Relaxed surfaces of Ga2MgSiN4 (Pmn21)

Miller indices refer to the conventional cell with roughly a = 6.4 Å, b = 5.4 Å, c = 5.1 Å. A slab's termination, or an adsorbate's site, needn't be the most stable one. Unless it was free, the lattice is the bulk crystal's, which may come from another functional.

A (110) slab (12 Ga, 6 Mg, 24 N and 6 Si atoms), relaxed in r2SCAN:
48
Lattice="5.0938 0 0 0 8.3705 0 0 0 25.9479" pbc="T T F"
Mg 2.515 7.711 7.183
N 0.523 7.875 7.255
N 3.176 5.89 7.618
Ga 4.981 6.19 7.715
N 0.621 2.203 8.281
Ga 2.445 2.283 8.45
Si 0.025 0.59 8.486
N 3.347 0.648 8.567
N 0.802 5.215 9.06
Si 2.552 5.301 9.085
Ga 0.001 3.528 9.509
N 3.158 3.687 9.458
N 0.584 0.027 10.083
Ga 2.533 8.235 10.213
N 3.023 6.358 10.447
Mg 0.042 6.457 10.577
Mg 2.58 2.932 11.335
N 0.474 3.007 11.388
Ga 5.091 1.106 11.574
N 3.14 0.971 11.705
Ga 2.543 5.841 12.271
N 0.602 5.688 12.398
Si 5.083 4.083 12.695
N 3.339 4.155 12.782
N 0.792 0.332 13.166
Si 2.536 0.405 13.253
N 3.149 7.171 13.55
Ga 5.09 7.018 13.677
N 0.593 3.517 14.243
Ga 2.544 3.382 14.374
N 3.021 1.481 14.56
Mg 0.033 1.556 14.613
Mg 2.589 6.402 15.371
N 0.476 6.501 15.501
Ga 5.08 4.624 15.735
N 3.131 4.461 15.865
Ga 2.548 0.96 16.438
N 0.611 0.801 16.49
Si 0.005 7.557 16.863
N 3.349 7.643 16.888
N 0.8 3.84 17.381
Ga 4.992 2.204 17.498
Si 2.572 3.898 17.462
N 3.168 2.284 17.667
Ga 2.434 6.668 18.233
N 0.629 6.968 18.33
N 3.07 4.984 18.693
Mg 5.062 5.148 18.765

A (010) slab (8 Ga, 4 Mg, 16 N and 4 Si atoms), relaxed in r2SCAN:
32
Lattice="5.0938 0 0 0 6.4051 0 0 0 23.2633" pbc="T T F"
N 3.169 1.752 7.234
N 3.169 4.653 7.234
Ga 4.959 1.637 7.438
Ga 4.959 4.768 7.438
N 0.824 3.203 7.859
Si 2.598 3.203 7.916
Mg 2.573 0 7.979
N 0.515 0 8.206
N 3.017 3.203 9.684
Si 5.079 0 9.933
Mg 0.036 3.203 9.874
N 3.342 0 9.993
N 0.603 1.423 10.707
Ga 2.553 1.614 10.691
Ga 2.553 4.791 10.691
N 0.603 4.982 10.707
Ga 0.006 1.589 12.572
N 3.15 1.78 12.557
N 3.15 4.625 12.557
Ga 0.006 4.816 12.572
N 0.795 3.203 13.27
Si 2.532 3.203 13.331
Mg 2.583 0 13.389
N 0.471 0 13.58
N 3.062 3.203 15.057
Si 0.051 0 15.348
Mg 0.026 3.203 15.285
N 3.371 0 15.404
Ga 2.412 1.565 15.825
Ga 2.412 4.84 15.825
N 0.623 1.451 16.03
N 0.623 4.954 16.03

A (230) slab (28 Ga, 14 Mg, 56 N and 14 Si atoms), relaxed in r2SCAN:
112
Lattice="5.0938 0 0 0 22.0315 0 0 0 26.8302" pbc="T T F"
Mg 2.526 5.082 7.182
N 3.191 3.221 7.25
N 0.536 5.234 7.287
Ga 4.989 3.493 7.388
N 0.829 2.257 8.513
Si 2.599 2.292 8.553
N 3.174 0.691 8.692
Si 0.03 6.079 8.69
N 3.353 6.122 8.78
N 0.624 7.704 8.798
Mg 2.515 13.285 8.764
Ga 4.966 0.705 8.921
N 3.177 11.422 8.866
N 0.523 13.433 8.874
Ga 2.449 7.744 8.984
Ga 4.983 11.693 9.016
N 3.019 3.158 10.107
Ga 2.541 5.031 10.244
N 0.591 5.234 10.155
N 0.803 10.497 10.163
Si 2.553 10.572 10.199
Mg 2.571 21.57 10.201
Mg 0.049 3.258 10.266
Ga 0.004 8.752 10.271
N 3.16 8.92 10.256
Si 0.023 14.273 10.281
N 0.614 15.902 10.347
N 3.345 14.316 10.373
N 3.158 19.66 10.418
N 0.511 21.666 10.404
Ga 2.439 15.945 10.52
Ga 4.954 19.874 10.536
N 3.023 11.359 11.738
N 0.799 18.72 11.674
Si 2.552 18.796 11.744
Ga 2.558 2.257 11.77
Ga 0 5.991 11.827
Ga 2.53 13.244 11.846
N 0.582 13.438 11.757
Ga 5.088 16.963 11.804
N 3.152 17.141 11.769
Si 5.075 0.467 11.915
N 0.603 2.086 11.881
N 3.144 5.828 11.928
Mg 2.582 7.82 11.949
Mg 0.043 11.431 11.887
N 3.337 0.492 11.967
N 0.477 7.891 12.014
N 0.795 4.903 13.226
N 3.149 3.321 13.3
Si 2.541 4.957 13.325
N 3.009 19.547 13.291
N 0.591 21.624 13.301
Ga 5.089 3.155 13.4
Ga 2.542 10.497 13.43
Ga 0.007 14.215 13.44
Mg 2.578 16.061 13.449
Mg 0.032 19.623 13.382
Ga 2.553 21.469 13.39
Si 5.087 8.695 13.505
N 0.602 10.331 13.53
N 3.138 14.059 13.529
N 0.462 16.137 13.539
N 3.342 8.749 13.604
N 3.024 5.761 14.816
Mg 2.589 2.221 14.943
Mg 0.035 5.832 14.881
N 0.597 7.824 14.902
N 3.15 11.566 14.949
N 0.79 13.16 14.863
Si 2.528 13.185 14.915
Ga 5.077 0.408 14.984
Ga 2.546 7.661 15.003
Ga 2.541 18.721 15.027
N 3.128 0.214 15.074
N 0.476 2.293 15.092
Ga 0.011 11.395 15.061
Si 0.005 16.887 15.086
N 0.605 18.543 15.061
N 3.346 16.964 15.157
Ga 2.407 15.809 16.294
Ga 4.986 19.739 16.31
N 3.058 14.017 16.426
N 0.611 16.023 16.412
N 3.161 19.782 16.483
N 0.798 21.367 16.457
Si 2.57 21.411 16.549
Si 0.006 3.08 16.631
N 0.613 4.732 16.574
Ga 2.551 4.9 16.56
Ga 5.088 8.621 16.587
Mg 2.596 10.394 16.565
Mg 0.024 14.114 16.629
N 3.35 3.155 16.667
N 3.138 8.418 16.676
N 0.473 10.494 16.723
Ga 2.436 1.959 17.815
Ga 4.996 5.908 17.846
Ga 2.419 12.947 17.909
N 3.07 0.219 17.956
N 0.63 2.23 17.964
N 3.171 5.948 18.032
N 0.806 7.53 18.05
Mg 5.061 0.367 18.066
Si 2.577 7.573 18.141
N 0.627 12.961 18.139
Si 0.052 11.36 18.277
N 3.376 11.395 18.317
Ga 2.442 10.159 19.442
N 3.083 8.418 19.543
Mg 5.073 8.57 19.648
N 0.644 10.431 19.58

A (120) slab (20 Ga, 10 Mg, 40 N and 10 Si atoms), relaxed in r2SCAN:
80
Lattice="5.0938 0 0 0 13.8976 0 0 0 27.5388" pbc="T T F"
N 3.188 3.632 7.236
Ga 4.986 3.886 7.403
Mg 2.523 5.49 7.375
N 0.533 5.629 7.502
N 3.173 0.955 8.394
N 0.826 2.53 8.38
Si 2.596 2.561 8.426
Ga 4.965 0.938 8.619
Si 0.026 6.314 8.987
N 3.349 6.349 9.082
N 0.618 7.92 9.283
Ga 2.444 7.936 9.47
N 3.158 11.609 9.79
Mg 2.57 13.529 9.759
Ga 4.954 11.807 9.949
N 0.508 13.609 9.975
N 3.018 3.255 10.065
Mg 0.046 3.333 10.229
N 0.588 5.311 10.348
Ga 2.538 5.098 10.411
Ga 5.091 8.785 10.868
N 3.153 8.958 10.87
N 0.799 10.544 10.962
Si 2.553 10.608 11.018
N 3.339 0.4 11.628
Si 5.079 0.378 11.565
Ga 2.557 2.171 11.611
N 0.603 1.993 11.701
Ga 5.09 5.869 12.094
N 3.141 5.699 12.178
Mg 2.577 7.672 12.427
N 0.474 7.737 12.498
N 3.021 11.206 12.629
Mg 0.037 11.259 12.791
N 0.598 13.262 12.843
Ga 2.552 13.093 12.914
Ga 5.088 2.875 13.332
N 3.148 3.056 13.253
N 0.792 4.634 13.362
Si 2.537 4.675 13.465
Si 5.084 8.36 14.074
N 3.339 8.401 14.177
Ga 2.541 10.16 14.207
N 0.601 9.98 14.285
Ga 0.005 13.839 14.624
Mg 2.584 1.776 14.748
N 3.145 13.671 14.696
N 0.474 1.829 14.91
N 3.021 5.298 15.041
Mg 0.03 5.363 15.111
Ga 2.543 7.166 15.445
N 0.594 7.337 15.361
N 3.15 11.042 15.838
Ga 0.01 10.864 15.928
N 0.792 12.635 15.911
Si 2.532 12.657 15.974
Si 0.006 2.427 16.521
N 3.346 2.491 16.577
N 0.606 4.077 16.668
Ga 2.544 4.25 16.671
Ga 5.085 7.938 17.127
N 3.135 7.724 17.191
Mg 2.593 9.702 17.31
N 0.471 9.78 17.474
Ga 2.407 1.228 17.589
N 3.055 13.323 17.564
N 0.611 1.426 17.749
Mg 0.023 13.404 17.779
Ga 4.991 5.099 18.069
N 3.165 5.115 18.256
N 0.802 6.686 18.457
Si 2.572 6.721 18.551
Ga 2.419 12.097 18.919
Si 0.049 10.474 19.113
N 0.626 12.08 19.145
N 3.373 10.505 19.159
N 3.079 7.406 20.037
Ga 2.44 9.15 20.136
Mg 5.07 7.545 20.164
N 0.641 9.403 20.303

A (100) slab (8 Ga, 4 Mg, 16 N and 4 Si atoms), relaxed in r2SCAN with the first 16 atoms held:
32
Lattice="5.0938 0 0 0 5.3888 0 0 0 25.7043" pbc="T T F"
Si 5.078 0.962 10.363
N 3.334 1.058 10.363
Mg 2.577 4.527 10.363
N 0.479 4.663 10.363
N 0.591 1.766 11.789
Ga 2.538 1.777 11.974
Ga 5.085 3.612 11.954
N 3.138 3.623 12.139
N 3.026 0.726 13.565
Mg 0.03 0.862 13.565
N 0.787 4.331 13.565
Si 2.532 4.427 13.565
N 3.138 3.623 14.991
Ga 2.538 1.777 15.156
Ga 5.085 3.612 15.177
N 0.591 1.766 15.342
N 3.061 0.75 7.185
Mg 5.067 0.813 7.172
N 0.789 4.362 7.176
Si 2.386 4.651 7.469
N 3.166 3.597 8.558
Ga 2.535 1.783 8.724
Ga 0.01 3.606 8.736
N 0.591 1.766 8.925
Si 5.091 0.959 16.79
N 3.346 1.053 16.772
Mg 2.567 4.561 16.833
N 0.49 4.665 16.779
N 0.63 1.786 18.179
Ga 2.468 2.006 18.193
Ga 4.924 3.498 18.184
N 3.152 3.654 18.571

A (110) slab (20 Ga, 10 Mg, 40 N and 10 Si atoms), relaxed in r2SCAN with the first 32 atoms held:
80
Lattice="5.0938 0 0 0 8.3705 0 0 0 34.195" pbc="T T F"
N 0.787 0.338 13.196
Si 2.532 0.399 13.269
N 3.138 7.161 13.572
Ga 5.085 7.012 13.682
N 0.591 3.515 14.212
Ga 2.538 3.38 14.341
N 3.026 1.486 14.56
Mg 0.03 1.574 14.664
Mg 2.577 6.384 15.407
N 0.479 6.471 15.511
Ga 5.085 4.577 15.731
N 3.138 4.442 15.859
Ga 2.538 0.945 16.389
N 0.591 0.796 16.5
Si 5.078 7.558 16.803
N 3.334 7.619 16.876
N 0.787 3.807 17.319
Si 2.532 3.868 17.392
N 3.138 2.26 17.695
Ga 5.085 2.111 17.806
N 0.591 6.984 18.336
Ga 2.538 6.849 18.464
N 3.026 4.955 18.684
Mg 0.03 5.043 18.788
Mg 2.577 1.482 19.531
N 0.479 1.57 19.635
Ga 5.085 8.046 19.854
N 3.138 7.911 19.983
Ga 2.538 4.415 20.513
N 0.591 4.265 20.623
Si 5.078 2.657 20.926
N 3.334 2.718 20.999
Mg 2.509 7.714 7.189
N 0.517 7.876 7.262
N 3.17 5.892 7.617
Ga 4.975 6.191 7.714
N 0.615 2.203 8.276
Ga 2.439 2.284 8.446
Si 0.019 0.592 8.493
N 3.341 0.65 8.574
N 0.796 5.216 9.059
Si 2.546 5.303 9.085
Ga 5.089 3.527 9.504
N 3.152 3.687 9.453
N 0.579 0.033 10.093
Ga 2.528 8.237 10.221
N 3.017 6.359 10.448
Mg 0.034 6.461 10.573
Mg 2.574 2.925 11.327
N 0.469 3.006 11.377
Ga 5.089 1.105 11.594
N 3.135 0.965 11.72
Ga 2.536 5.846 12.273
N 0.595 5.693 12.393
Si 5.079 4.084 12.678
N 3.335 4.157 12.766
N 0.788 7.27 21.429
Si 2.532 7.342 21.517
N 3.142 5.733 21.802
Ga 5.083 5.581 21.922
N 0.588 2.091 22.475
Ga 2.542 1.951 22.601
N 3.016 0.05 22.819
Mg 0.027 0.131 22.869
Mg 2.581 4.966 23.622
N 0.47 5.067 23.747
Ga 5.075 3.189 23.974
N 3.125 3.023 24.102
N 0.605 7.739 24.742
Ga 2.542 7.9 24.691
Si 5.093 6.124 25.11
N 3.343 6.21 25.136
N 0.794 2.406 25.621
Ga 4.986 0.772 25.749
Si 2.566 2.464 25.702
N 3.161 0.853 25.919
Ga 2.429 5.235 26.481
N 0.623 5.534 26.578
N 3.063 3.55 26.933
Mg 5.056 3.713 27.006
